Relaxed surfaces of Rb2LiAlF6 (Fm-3m)

Miller indices refer to the conventional cell with roughly a = 8.0 Å. A slab's termination, or an adsorbate's site, needn't be the most stable one. Unless it was free, the lattice is the bulk crystal's, which may come from another functional.

A (111) slab (6 Al, 36 F, 6 Li and 12 Rb atoms), relaxed in r2SCAN:
60
Lattice="5.7097 0 0 0 9.8895 0 0 0 29.8859" pbc="T T F"
Li 0 3.301 8.765
Rb 0 6.77 8.938
Rb 2.855 1.497 9.016
F 1.54 4.114 9.122
F 4.17 4.114 9.122
F 2.855 6.317 9.109
F 0 1.595 9.293
F 1.26 9.23 9.299
F 4.45 9.23 9.299
Al 2.855 4.915 10.169
Al 0 0.035 10.331
F 2.855 3.425 11.217
F 1.546 5.66 11.224
F 4.164 5.66 11.224
Rb 2.855 8.194 11.321
F 1.299 0.79 11.395
F 4.411 0.79 11.395
F 0 8.4 11.4
Rb 0 3.332 11.579
Li 2.855 1.505 12.603
Li 0 6.749 12.573
Rb 2.855 4.939 13.714
Rb 0 0.01 13.815
F 1.3 2.545 13.897
F 4.41 2.545 13.897
F 0 4.792 13.889
F 1.561 7.5 13.871
F 4.148 7.5 13.871
F 2.855 9.741 13.89
Al 0 3.297 14.943
Al 2.855 8.241 14.943
F 0 1.801 15.997
F 1.3 4.048 15.989
F 4.41 4.048 15.989
F 2.855 6.741 15.996
F 1.561 8.983 16.015
F 4.148 8.983 16.015
Rb 0 6.583 16.071
Rb 2.855 1.654 16.172
Li 2.855 5.088 17.283
Li 0 9.733 17.313
Rb 0 3.261 18.307
F 1.299 5.803 18.49
F 4.411 5.803 18.49
F 0 8.082 18.486
Rb 2.855 8.289 18.565
F 1.546 0.933 18.662
F 4.164 0.933 18.662
F 2.855 3.168 18.669
Al 0 6.558 19.555
Al 2.855 1.678 19.717
F 0 4.998 20.593
F 1.26 7.252 20.586
F 4.45 7.252 20.586
F 2.855 0.276 20.777
F 1.54 2.479 20.764
F 4.17 2.479 20.764
Rb 2.855 5.096 20.87
Rb 0 9.712 20.948
Li 0 3.292 21.121

A (111) slab (3 Al, 18 F, 3 Li and 6 Rb atoms), relaxed in r2SCAN with the first 10 atoms held:
30
Lattice="5.7097 0 0 -2.8549 4.9448 0 0 0 28.7204" pbc="T T F"
Rb 0 0 12.612
F -1.296 2.548 12.719
F 1.296 2.548 12.719
F 0 4.793 12.719
Al 0 3.297 13.777
F 0 1.8 14.836
F -1.296 4.045 14.836
F 1.296 4.045 14.836
Rb 2.855 1.648 14.943
Li 0 0 16.108
Rb 2.855 1.648 7.507
F 0 1.477 8.08
F -1.576 4.206 8.08
F 1.576 4.206 8.08
Al 0 0 9.047
Rb 0 3.297 10.092
F 1.302 0.752 10.194
F 4.407 0.752 10.194
F 2.855 3.441 10.194
Li 2.855 1.648 10.844
Rb 0 3.297 17.068
F 1.548 0.894 17.66
F 4.162 0.894 17.66
F 2.855 3.157 17.66
Al 2.855 1.648 18.63
F 2.855 0.141 19.738
F 1.549 2.402 19.738
F 4.16 2.402 19.738
Rb 0 0 19.822
Li 0 3.297 20.004

A (110) slab (4 Al, 24 F, 4 Li and 8 Rb atoms), relaxed in r2SCAN with the first 16 atoms held:
40
Lattice="5.7097 0 0 0 8.0748 0 0 0 27.0568" pbc="T T F"
Li 2.855 0 12.101
Rb 0 2.019 12.101
F 2.855 2.204 12.101
Al 2.855 4.037 12.101
F 2.855 5.87 12.101
Rb 0 6.056 12.101
F 1.559 4.037 13.397
F 4.151 4.037 13.397
F 1.296 0 13.66
F 4.414 0 13.66
Al 0 0 14.956
F 0 1.833 14.956
Rb 2.855 2.019 14.956
Li 0 4.037 14.956
Rb 2.855 6.056 14.956
F 0 6.242 14.956
F 1.284 0 8.083
F 4.426 0 8.083
Rb 2.855 1.933 9.039
Rb 2.855 6.142 9.039
Al 0 0 9.266
F 0 1.93 9.342
F 0 6.145 9.342
Li 0 4.037 9.779
F 1.293 0 10.606
F 4.416 0 10.606
F 1.578 4.037 10.774
F 4.132 4.037 10.774
F 1.277 0 16.283
F 4.432 0 16.283
F 1.562 4.037 16.451
F 4.148 4.037 16.451
Li 2.855 0 17.278
F 2.855 2.107 17.714
F 2.855 5.968 17.714
Al 2.855 4.037 17.791
Rb 0 2.105 18.018
Rb 0 5.97 18.018
F 1.571 4.037 18.974
F 4.138 4.037 18.974
